Relaxed structures: Cmc21 Bi2SiO5(110) on Cmc21 ZrGeTe4(010)

2 cells of Bi2SiO5(110) on 2 of ZrGeTe4(010), with [1-10] along [100]; the film is strained by +4.4% and −0.7% in the plane and −0.5% along its normal. The learned potential PET-MAD placed the film on the substrate, for up to three pairs of terminations. DFT then relaxed up to 6 Å on each side of the interface, with the rest of the substrate held and the rest of the film rigid, and the same atoms of each slab alone.

The interface (32 Bi, 12 Ge, 80 O, 16 Si, 48 Te and 12 Zr atoms), relaxed in r2SCAN+rVV10:
200
Lattice="7.9903 0 0 0 11.0912 0 0 0 60.48" pbc="T T F"
Te 0.006 10.726 7.565
Te 4.001 10.726 7.565
Te 0.002 2.08 8.803
Te 3.998 2.08 8.803
Te 1.993 8.044 9.16
Te 5.988 8.044 9.16
Zr 1.999 0.023 9.686
Zr 5.994 0.023 9.686
Te 1.996 4.697 10.805
Te 5.991 4.697 10.805
Ge 3.994 7.691 10.921
Ge 7.989 7.691 10.921
Ge 1.997 2.131 11.605
Ge 5.992 2.131 11.605
Te 0.003 10.258 11.723
Te 3.998 10.258 11.723
Zr 0 5.552 12.83
Zr 3.995 5.552 12.83
Te 0 2.52 13.349
Te 3.995 2.52 13.349
Te 1.998 7.613 13.681
Te 5.993 7.613 13.681
Te 1.998 5.219 15.014
Te 5.993 5.219 15.014
Te 1.998 10.764 15.607
Te 5.993 10.764 15.607
Te 1.998 2.068 16.94
Te 5.993 2.068 16.94
Te 0 8.065 17.272
Te 3.995 8.065 17.272
Zr 0 0.006 17.791
Zr 3.995 0.006 17.791
Te 0 4.695 18.924
Te 3.995 4.695 18.924
Ge 1.998 7.665 19.023
Ge 5.993 7.665 19.023
Ge 0 2.119 19.726
Ge 3.995 2.119 19.726
Te 1.998 10.241 19.825
Te 5.993 10.241 19.825
Zr 1.998 5.552 20.958
Zr 5.993 5.552 20.958
Te 1.998 2.52 21.476
Te 5.993 2.52 21.476
Te 0 7.613 21.808
Te 3.995 7.613 21.808
Te 0 5.219 23.142
Te 3.995 5.219 23.142
Te 0 10.764 23.735
Te 3.995 10.764 23.735
Te 0 2.068 25.068
Te 3.995 2.068 25.068
Te 1.998 8.065 25.4
Te 5.993 8.065 25.4
Zr 1.996 -0.001 25.916
Zr 5.997 11.09 25.914
Te 2.001 4.691 27.062
Te 6.002 4.692 27.057
Ge 7.981 7.656 27.149
Ge 4 7.669 27.157
Ge 1.961 2.112 27.839
Ge 6.054 2.12 27.848
Te 4.001 10.246 27.945
Te 7.986 10.236 27.938
Zr 7.983 5.54 29.088
Zr 4.003 5.569 29.101
Te 4.005 2.556 29.533
Te 0.024 2.503 29.662
Te 1.953 7.667 29.786
Te 6.002 7.584 29.953
Te 6.016 5.142 31.326
Te 2.02 5.388 31.314
Bi 3.912 1.823 32.815
O 5.68 2.915 32.907
Bi 4.068 7.891 32.866
O 2.751 3.654 33.234
O 2.714 9.577 33.218
O 5.606 9.015 33.653
O 0.176 3.814 34.227
O 4.88 6.528 34.311
O 0.174 9.471 34.413
O 4.862 0.966 34.461
Bi 6.917 1.914 34.459
Si 1.74 3.913 34.49
Si 1.751 9.58 34.505
Bi 6.929 7.59 34.579
O 2.056 5.431 35.129
O 2.312 8.207 35.328
O 2.06 11.042 35.26
O 2.25 2.717 35.529
Bi 4.702 4.801 35.804
Bi 4.715 10.251 35.846
Si 2.25 6.772 36.139
O 6.29 2.958 36.215
Si 2.265 1.258 36.283
O 6.293 8.507 36.366
O 6.421 0.204 36.518
O 6.405 5.777 36.542
O 3.671 6.487 36.847
O 3.679 0.964 36.973
O 1.029 6.797 37.179
O 1.024 1.249 37.297
Bi 0.096 4.556 37.426
Bi 0.103 10.115 37.426
Bi 5.65 1.81 37.974
O 4.498 4.003 38.129
Bi 5.652 7.337 38.069
O 4.519 9.518 38.161
O 7.328 3.002 38.903
O 7.328 8.547 38.903
O 7.384 0.231 39.065
O 1.908 4.06 39.105
O 7.384 5.776 39.065
O 1.908 9.606 39.105
Si 3.486 4.147 39.388
Si 3.486 9.693 39.388
Bi 0.941 1.767 39.668
Bi 0.941 7.313 39.668
O 3.784 0.058 40.159
O 3.784 5.603 40.159
O 3.859 2.834 40.378
O 3.859 8.379 40.378
Bi 6.669 4.565 40.876
Bi 6.669 10.111 40.876
Si 4.128 1.375 41.152
Si 4.128 6.921 41.152
O 5.702 1.246 41.46
O 0.22 2.985 41.468
O 5.702 6.792 41.46
O 0.22 8.531 41.468
O 0.285 0.215 41.639
O 0.285 5.761 41.639
O 3.106 1.281 42.39
O 3.106 6.827 42.39
Bi 1.997 4.546 42.571
Bi 1.997 10.092 42.571
Bi 7.459 1.792 43.088
Bi 7.459 7.338 43.088
O 6.333 4.014 43.252
O 6.333 9.56 43.252
O 1.182 3.002 44.02
O 1.182 8.547 44.02
O 1.238 0.231 44.182
O 3.752 4.06 44.222
O 1.238 5.776 44.182
O 3.752 9.606 44.222
Si 5.331 4.147 44.505
Si 5.331 9.693 44.505
Bi 2.785 1.767 44.785
Bi 2.785 7.313 44.785
O 5.628 0.058 45.276
O 5.628 5.603 45.276
O 5.704 2.834 45.495
O 5.704 8.379 45.495
Bi 0.523 4.565 45.993
Bi 0.523 10.111 45.993
Si 5.973 1.375 46.269
Si 5.973 6.921 46.269
O 7.547 1.246 46.577
O 2.065 2.985 46.585
O 7.547 6.792 46.577
O 2.065 8.531 46.585
O 2.129 0.215 46.756
O 2.129 5.761 46.756
O 4.951 1.281 47.507
O 4.951 6.827 47.507
Bi 3.815 4.577 47.631
Bi 3.815 10.123 47.631
Bi 1.361 1.809 48.231
Bi 1.361 7.354 48.231
O 0.423 3.987 48.408
O 0.423 9.533 48.408
O 5.77 3.728 48.766
O 5.77 9.274 48.766
O 3.054 3.025 49.134
O 3.054 8.571 49.134
O 3.204 0.216 49.36
Si 7.192 4.034 49.446
O 3.204 5.762 49.36
Si 7.192 9.579 49.446
Bi 4.753 2.005 49.833
Bi 4.753 7.551 49.833
O 7.18 5.532 50.119
O 7.18 11.077 50.119
O 7.393 2.735 50.499
O 7.393 8.28 50.499
Si 7.695 1.211 51.132
Bi 2.549 4.813 51.139
Si 7.695 6.756 51.132
Bi 2.549 10.359 51.139
O 1.278 1.112 51.301
O 1.278 6.658 51.301
O 4.646 3.787 51.358
O 4.646 9.332 51.358
O 3.771 0.563 52.353
O 6.725 1.007 52.41
O 3.771 6.109 52.353
O 6.725 6.553 52.41
Bi 5.369 4.971 52.916
Bi 5.369 10.517 52.916

The strained slab of Cmc21 Bi2SiO5(110) alone (32 Bi, 80 O and 16 Si atoms), relaxed in r2SCAN+rVV10:
128
Lattice="7.9903 0 0 0 11.0912 0 0 0 33.6" pbc="T T F"
Bi 4.102 2.176 6.737
Bi 4.101 7.721 6.737
O 2.749 3.769 7.225
O 2.748 9.315 7.224
O 5.701 3.299 7.312
O 5.7 8.845 7.314
O 4.823 0.985 8.284
O 4.822 6.531 8.284
O 0.203 3.852 8.351
O 0.203 9.397 8.352
Bi 6.937 2.004 8.513
Si 1.779 3.953 8.504
Bi 6.936 7.549 8.513
Si 1.779 9.499 8.505
O 2.081 5.472 9.15
O 2.081 11.017 9.15
O 2.305 2.715 9.497
O 2.305 8.261 9.496
Bi 4.715 4.755 9.784
Bi 4.715 10.3 9.784
Si 2.279 1.231 10.193
Si 2.278 6.776 10.193
O 6.279 2.961 10.275
O 6.279 8.506 10.275
O 6.413 0.226 10.488
O 6.413 5.771 10.488
O 3.7 0.92 10.877
O 3.699 6.465 10.877
O 1.049 1.208 11.225
O 1.049 6.754 11.225
Bi 0.104 4.554 11.394
Bi 0.104 10.1 11.394
Bi 5.65 1.791 12.004
Bi 5.65 7.337 12.004
O 4.502 3.971 12.105
O 4.502 9.517 12.105
O 7.329 2.987 12.872
O 7.329 8.533 12.872
O 7.385 0.216 13.034
O 7.385 5.761 13.034
O 1.909 4.045 13.074
O 1.909 9.591 13.074
Si 3.487 4.132 13.357
Si 3.487 9.678 13.357
Bi 0.942 1.752 13.637
Bi 0.942 7.298 13.637
O 3.785 0.043 14.127
O 3.785 5.588 14.127
O 3.86 2.819 14.346
O 3.86 8.364 14.346
Bi 6.67 4.551 14.844
Bi 6.67 10.096 14.844
Si 4.13 1.361 15.12
Si 4.13 6.906 15.12
O 5.703 1.231 15.429
O 0.221 2.97 15.437
O 5.703 6.777 15.429
O 0.221 8.516 15.437
O 0.286 0.201 15.607
O 0.286 5.746 15.607
O 3.107 1.266 16.359
O 3.107 6.812 16.359
Bi 1.998 4.531 16.54
Bi 1.998 10.077 16.54
Bi 7.46 1.777 17.057
Bi 7.46 7.323 17.057
O 6.334 3.999 17.221
O 6.334 9.545 17.221
O 1.183 2.987 17.989
O 1.183 8.533 17.989
O 1.239 0.216 18.151
O 3.753 4.045 18.191
O 1.239 5.761 18.151
O 3.753 9.591 18.191
Si 5.332 4.132 18.474
Si 5.332 9.678 18.474
Bi 2.786 1.752 18.754
Bi 2.786 7.298 18.754
O 5.629 0.043 19.244
O 5.629 5.588 19.244
O 5.705 2.819 19.463
O 5.705 8.364 19.463
Bi 0.524 4.551 19.961
Bi 0.524 10.096 19.961
Si 5.974 1.361 20.237
Si 5.974 6.906 20.237
O 7.548 1.231 20.546
O 7.548 6.777 20.546
O 2.066 2.97 20.554
O 2.066 8.516 20.554
O 2.13 0.201 20.724
O 2.13 5.746 20.724
O 4.952 1.266 21.476
O 4.952 6.812 21.476
Bi 3.816 4.562 21.6
Bi 3.816 10.108 21.6
Bi 1.362 1.794 22.199
Bi 1.362 7.339 22.199
O 0.424 3.972 22.377
O 0.424 9.518 22.377
O 5.771 3.713 22.734
O 5.771 9.259 22.734
O 3.055 3.01 23.103
O 3.055 8.556 23.103
O 3.205 0.201 23.328
O 3.205 5.747 23.328
Si 7.193 4.019 23.415
Si 7.193 9.564 23.415
Bi 4.754 1.99 23.802
Bi 4.754 7.536 23.802
O 7.181 5.517 24.088
O 7.181 11.062 24.088
O 7.394 2.72 24.467
O 7.394 8.266 24.467
Si 7.696 1.196 25.101
Bi 2.55 4.798 25.108
Si 7.696 6.741 25.101
Bi 2.55 10.344 25.108
O 1.279 1.097 25.27
O 4.647 3.772 25.326
O 1.279 6.643 25.27
O 4.647 9.317 25.326
O 3.772 0.548 26.321
O 3.772 6.094 26.321
O 6.726 0.992 26.379
O 6.726 6.538 26.379
Bi 5.37 4.956 26.885
Bi 5.37 10.502 26.885
